Relaxed crystal structures

Y17CrZr6O36 (P1), relaxed in r2SCAN:
{"group": "P1", "cell": {"a": 9.352, "b": 9.384, "c": 11.328, "alpha": 90.46, "beta": 90.53, "gamma": 59.82}, "sites": [["Cr", "1a", 0.7173, 0.8715, 0.533], ["Y", "1a", 0.3085, 0.1186, 0.4501], ["Y", "1a", 0.4056, 0.7094, 0.548], ["Y", "1a", 0.5818, 0.2958, 0.4501], ["Y", "1a", 0.8914, 0.4002, 0.5481], ["Y", "1a", 0.1226, 0.5786, 0.4507], ["Y", "1a", 0.3647, 0.5631, 0.8811], ["Y", "1a", 0.9517, 0.7754, 0.7714], ["Y", "1a", 0.0712, 0.3702, 0.8801], ["Y", "1a", 0.2641, 0.9626, 0.7803], ["Y", "1a", 0.5602, 0.0675, 0.8808], ["Y", "1a", 0.7697, 0.2675, 0.7812], ["Y", "1a", 0.0372, 0.2067, 0.2159], ["Y", "1a", 0.623, 0.4528, 0.1187], ["Y", "1a", 0.7555, 0.0378, 0.2127], ["Y", "1a", 0.9257, 0.6236, 0.1173], ["Y", "1a", 0.2081, 0.7566, 0.2164], ["Y", "1a", 0.451, 0.9247, 0.1182], ["Zr", "1a", -0.0002, -0.002, -0.0113], ["Zr", "1a", -0.0027, 0.0002, 0.4714], ["Zr", "1a", 0.67, 0.6702, 0.3377], ["Zr", "1a", 0.6653, 0.6696, 0.8507], ["Zr", "1a", 0.3407, 0.3272, 0.6704], ["Zr", "1a", 0.3337, 0.333, 0.1911], ["O", "1a", 0.0339, 0.1989, 0.4126], ["O", "1a", 0.9575, 0.8231, 0.5817], ["O", "1a", 0.772, 0.0408, 0.404], ["O", "1a", 0.2123, 0.9727, 0.5893], ["O", "1a", 0.2008, 0.7666, 0.4146], ["O", "1a", 0.816, 0.2142, 0.5902], ["O", "1a", 0.3646, 0.4928, 0.5661], ["O", "1a", 0.6354, 0.5127, 0.4532], ["O", "1a", 0.1487, 0.3594, 0.5631], ["O", "1a", 0.8565, 0.6344, 0.4582], ["O", "1a", 0.5051, 0.1375, 0.567], ["O", "1a", 0.5212, 0.8547, 0.4596], ["O", "1a", 0.6868, 0.846, 0.7522], ["O", "1a", 0.6361, 0.4758, 0.9233], ["O", "1a", 0.4575, 0.6926, 0.7425], ["O", "1a", 0.8905, 0.6354, 0.9225], ["O", "1a", 0.8465, 0.4593, 0.7427], ["O", "1a", 0.4669, 0.8889, 0.9239], ["O", "1a", 0.0256, 0.1574, 0.8687], ["O", "1a", 0.3061, 0.1775, 0.7922], ["O", "1a", 0.8156, 0.0274, 0.8659], ["O", "1a", 0.5144, 0.3068, 0.7973], ["O", "1a", 0.1517, 0.8189, 0.8637], ["O", "1a", 0.1749, 0.5175, 0.7887], ["O", "1a", 0.3567, 0.524, 0.0739], ["O", "1a", 0.3063, 0.13, 0.2526], ["O", "1a", 0.1216, 0.3583, 0.0743], ["O", "1a", 0.5621, 0.3088, 0.251], ["O", "1a", 0.5206, 0.1191, 0.0751], ["O", "1a", 0.1318, 0.5646, 0.2532], ["O", "1a", 0.7032, 0.8232, 0.2224], ["O", "1a", 0.968, 0.8411, 0.0969], ["O", "1a", 0.4752, 0.704, 0.2256], ["O", "1a", 0.191, 0.9658, 0.0979], ["O", "1a", 0.8251, 0.476, 0.2239], ["O", "1a", 0.8412, 0.1915, 0.0971]]}

Y17CoZr6O36 (P1), relaxed in r2SCAN:
{"group": "P1", "cell": {"a": 9.413, "b": 9.393, "c": 11.267, "alpha": 90.43, "beta": 90.56, "gamma": 59.96}, "sites": [["Co", "1a", 0.6779, 0.9099, 0.4956], ["Y", "1a", 0.3012, 0.1053, 0.4534], ["Y", "1a", 0.4025, 0.704, 0.5494], ["Y", "1a", 0.6019, 0.2912, 0.4545], ["Y", "1a", 0.895, 0.4045, 0.5498], ["Y", "1a", 0.1043, 0.6031, 0.455], ["Y", "1a", 0.3626, 0.5463, 0.8849], ["Y", "1a", 0.946, 0.7795, 0.7736], ["Y", "1a", 0.0904, 0.3672, 0.8836], ["Y", "1a", 0.2652, 0.9558, 0.7856], ["Y", "1a", 0.546, 0.0829, 0.8807], ["Y", "1a", 0.7727, 0.2713, 0.7873], ["Y", "1a", 0.0392, 0.2167, 0.2166], ["Y", "1a", 0.6283, 0.4533, 0.1265], ["Y", "1a", 0.7438, 0.0404, 0.2137], ["Y", "1a", 0.922, 0.6262, 0.1217], ["Y", "1a", 0.2182, 0.7441, 0.2149], ["Y", "1a", 0.4487, 0.9224, 0.1232], ["Zr", "1a", -0.0013, -0.0019, -0.006], ["Zr", "1a", 0.0011, -0.0014, 0.4871], ["Zr", "1a", 0.6706, 0.6783, 0.3464], ["Zr", "1a", 0.6654, 0.6708, 0.8527], ["Zr", "1a", 0.3366, 0.3307, 0.659], ["Zr", "1a", 0.3323, 0.3345, 0.1414], ["O", "1a", 0.0303, 0.1941, 0.4124], ["O", "1a", 1.0018, 0.814, 0.5921], ["O", "1a", 0.7866, 0.0243, 0.4067], ["O", "1a", 0.2113, 0.9748, 0.5918], ["O", "1a", 0.1968, 0.78, 0.4083], ["O", "1a", 0.8217, 0.2102, 0.5922], ["O", "1a", 0.3645, 0.4873, 0.54], ["O", "1a", 0.6427, 0.5102, 0.46], ["O", "1a", 0.1507, 0.3635, 0.5403], ["O", "1a", 0.8555, 0.6384, 0.4635], ["O", "1a", 0.4906, 0.152, 0.5396], ["O", "1a", 0.4992, 0.8489, 0.4585], ["O", "1a", 0.6848, 0.8483, 0.7622], ["O", "1a", 0.6322, 0.4725, 0.9279], ["O", "1a", 0.457, 0.6908, 0.7438], ["O", "1a", 0.8978, 0.6283, 0.9256], ["O", "1a", 0.8449, 0.4613, 0.743], ["O", "1a", 0.4612, 0.8949, 0.9278], ["O", "1a", 0.032, 0.1551, 0.8768], ["O", "1a", 0.3062, 0.1717, 0.7691], ["O", "1a", 0.8105, 0.035, 0.8746], ["O", "1a", 0.5196, 0.3076, 0.7734], ["O", "1a", 0.1501, 0.8121, 0.8753], ["O", "1a", 0.17, 0.521, 0.7677], ["O", "1a", 0.3612, 0.535, 0.0825], ["O", "1a", 0.3073, 0.1435, 0.2571], ["O", "1a", 0.1058, 0.3564, 0.0817], ["O", "1a", 0.5511, 0.3071, 0.258], ["O", "1a", 0.5325, 0.1071, 0.0798], ["O", "1a", 0.1444, 0.5502, 0.2564], ["O", "1a", 0.7012, 0.8223, 0.2201], ["O", "1a", 0.9683, 0.8426, 0.1092], ["O", "1a", 0.4791, 0.7022, 0.2272], ["O", "1a", 0.1872, 0.9684, 0.1096], ["O", "1a", 0.8245, 0.4793, 0.2291], ["O", "1a", 0.8419, 0.1894, 0.109]]}
